Relaxed structures: Fm-3m Al(111) on I4/mcm CuAl2(110)

3 cells of Al(111) on 1 of CuAl2(110), with [11-2] along [001]; the film is strained by +0.4% and −1.7% in the plane and +0.7% along its normal. The learned potential PET-MAD placed the film on the substrate, for up to three pairs of terminations. DFT then relaxed up to 6 Å on each side of the interface, with the rest of the substrate held and the rest of the film rigid, and the same atoms of each slab alone.

The strained slab of Fm-3m Al(111) alone (Al18), relaxed in r2SCAN+rVV10:
18
Lattice="4.7912 0 0 2.3956 4.2355 0 0 0 25.6" pbc="T T F"
Al 4.813 0.713 6.966
Al 2.417 2.125 6.966
Al 4.813 3.537 6.966
Al 1.63 0.713 9.302
Al 4.025 2.125 9.302
Al 6.421 3.537 9.302
Al 3.244 0.706 11.644
Al 5.64 2.118 11.644
Al 3.244 3.53 11.644
Al 4.841 0.706 13.956
Al 2.446 2.118 13.956
Al 4.841 3.53 13.956
Al 1.666 0.702 16.262
Al 4.062 2.114 16.262
Al 6.457 3.526 16.262
Al 3.274 0.695 18.59
Al 5.669 2.107 18.59
Al 3.274 3.519 18.59

The interface (Al30Cu6), relaxed in r2SCAN+rVV10:
36
Lattice="4.7912 0 0 2.3956 4.2355 0 0 0 38.4" pbc="T T F"
Al 4.788 2.121 6.884
Cu 1.197 0.002 7.323
Cu 3.594 0 7.319
Al 2.395 2.119 8.032
Al 4.79 0.754 9.425
Al 4.79 3.489 9.424
Al 2.396 2.118 10.758
Cu 1.198 0 11.51
Cu 3.593 0 11.51
Al 4.791 2.118 12.28
Al 2.406 0.776 13.601
Al 2.416 3.454 13.592
Al 4.846 2.099 14.965
Cu 3.632 0.002 15.691
Cu 3.634 4.201 15.701
Al 2.437 2.101 16.642
Al 4.852 3.455 17.749
Al 4.847 0.738 17.751
Al 1.714 0.697 19.979
Al 4.089 2.104 20.012
Al 6.513 3.495 19.968
Al 3.304 0.704 22.338
Al 5.697 2.119 22.343
Al 3.306 3.54 22.321
Al 4.901 0.732 24.683
Al 2.505 2.143 24.683
Al 4.901 3.555 24.683
Al 1.707 0.732 26.995
Al 4.102 2.143 26.995
Al 6.498 3.555 26.995
Al 3.323 0.727 29.302
Al 5.718 2.139 29.302
Al 3.323 3.551 29.302
Al 4.93 0.721 31.629
Al 2.535 2.133 31.629
Al 4.93 3.544 31.629
